Relaxed point defects in Al3Ta (I4/mmm)

Each is one defect in a periodic cell, named by the atoms that it adds and removes. Nearby atoms may have rearranged, and its site needn't be the most stable one. Unless it was free, the lattice is the bulk crystal's, which may come from another functional.

One Ta vacancy (Al48Ta15), relaxed in r2SCAN:
63
Lattice="7.6715 7.6715 0 0 -7.6715 8.5047 15.3429 -15.3429 17.0094" pbc="T T T"
Al 3.836 3.836 0
Al 1.934 0 2.12
Al 7.671 5.737 2.12
Ta 3.836 -3.836 4.252
Al 5.748 -1.923 4.252
Ta 7.671 0 4.252
Al 9.594 1.923 4.252
Al 1.923 -3.834 6.368
Al 5.748 -3.837 6.368
Al 3.834 -1.923 6.368
Al 7.671 -1.918 6.389
Al 9.59 0 6.389
Al 11.509 1.923 6.368
Al 3.836 -7.671 8.505
Ta 5.759 -5.759 8.491
Al 7.671 -3.836 8.505
Al 11.507 -3.836 8.505
Ta 9.583 -1.912 8.519
Al 3.834 -9.595 10.641
Al 5.753 -7.671 10.621
Al 9.59 -7.671 10.621
Al 7.671 -5.753 10.621
Al 11.509 -5.748 10.641
Al 9.595 -3.834 10.641
Al 13.42 -3.837 10.641
Al 15.343 -1.918 10.621
Ta 11.507 -11.507 12.757
Al 9.594 -9.594 12.757
Al 13.502 -9.513 12.757
Ta 11.517 -7.671 12.757
Al 13.502 -5.83 12.757
Al 17.184 -5.83 12.757
Ta 15.343 -3.846 12.757
Al 7.671 -13.409 14.89
Al 9.595 -11.509 14.873
Al 13.42 -11.506 14.873
Al 11.509 -9.595 14.873
Al 15.343 -9.606 14.89
Al 13.409 -7.671 14.89
Al 17.277 -7.671 14.89
Al 19.177 -5.748 14.873
Al 15.343 -7.671 16.931
Al 11.507 -15.343 17.009
Ta 9.583 -13.431 16.995
Ta 13.431 -13.431 17.023
Ta 17.255 -13.431 17.023
Al 15.343 -11.507 17.009
Ta 13.431 -9.583 16.995
Ta 17.255 -9.583 16.995
Ta 21.102 -9.583 17.023
Al 15.343 -15.343 17.087
Al 11.509 -17.266 19.146
Al 13.409 -15.343 19.129
Al 15.343 -13.409 19.129
Al 19.177 -13.42 19.146
Al 17.266 -11.509 19.146
Al 21.091 -11.506 19.146
Ta 15.343 -19.168 21.262
Al 17.184 -17.184 21.262
Ta 19.168 -15.343 21.262
Al 21.091 -13.42 21.262
Al 15.343 -21.096 23.398
Al 21.096 -15.343 23.398

One Al vacancy (Al47Ta16), relaxed in r2SCAN:
63
Lattice="7.6715 7.6715 0 0 -7.6715 8.5047 15.3429 -15.3429 17.0094" pbc="T T T"
Ta 1.944 1.944 0
Al 3.836 3.836 0
Ta 5.728 5.728 0
Al 1.89 0 2.066
Al 3.835 1.914 2.125
Al 5.757 3.836 2.125
Al 7.671 5.782 2.066
Al 1.915 -1.915 4.223
Ta 0 -3.836 4.252
Ta 3.836 -3.836 4.252
Al 5.757 -1.915 4.281
Ta 3.836 0 4.252
Ta 7.671 0 4.27
Al 9.586 1.915 4.281
Al 5.757 -3.835 6.38
Al 7.671 -1.89 6.439
Al 9.561 0 6.439
Al 11.507 1.914 6.38
Al 3.805 -7.671 8.505
Al 7.671 -7.671 8.505
Ta 5.758 -5.758 8.505
Ta 9.585 -5.758 8.505
Al 7.671 -3.805 8.505
Al 11.507 -3.836 8.505
Ta 9.615 -1.944 8.505
Ta 13.43 -1.913 8.505
Al 3.835 -9.586 10.63
Al 7.671 -9.59 10.635
Al 5.753 -7.671 10.635
Al 9.59 -7.671 10.635
Al 7.671 -5.753 10.635
Al 11.507 -5.757 10.63
Al 9.586 -3.835 10.63
Al 13.429 -3.836 10.63
Al 13.428 -5.757 12.728
Ta 7.671 -11.507 12.757
Ta 11.507 -11.507 12.757
Al 9.586 -9.586 12.786
Ta 11.507 -7.671 12.757
Al 9.586 -11.507 14.884
Al 13.429 -11.507 14.884
Al 11.507 -9.586 14.884
Al 15.343 -9.59 14.879
Al 13.424 -7.671 14.879
Al 17.262 -7.671 14.879
Al 15.343 -5.753 14.879
Al 19.179 -5.757 14.884
Al 11.538 -15.343 17.009
Ta 13.399 -13.399 17.009
Al 15.343 -11.538 17.009
Ta 17.256 -9.585 17.009
Al 11.507 -17.257 19.134
Al 13.453 -15.343 19.075
Al 15.343 -13.453 19.075
Al 17.257 -11.507 19.134
Al 13.428 -17.258 21.233
Ta 15.343 -15.343 21.244
Al 17.258 -13.428 21.233
Al 21.1 -13.428 21.291
Al 15.343 -21.124 23.448
Al 17.257 -19.179 23.389
Al 19.179 -17.257 23.389
Al 21.124 -15.343 23.448
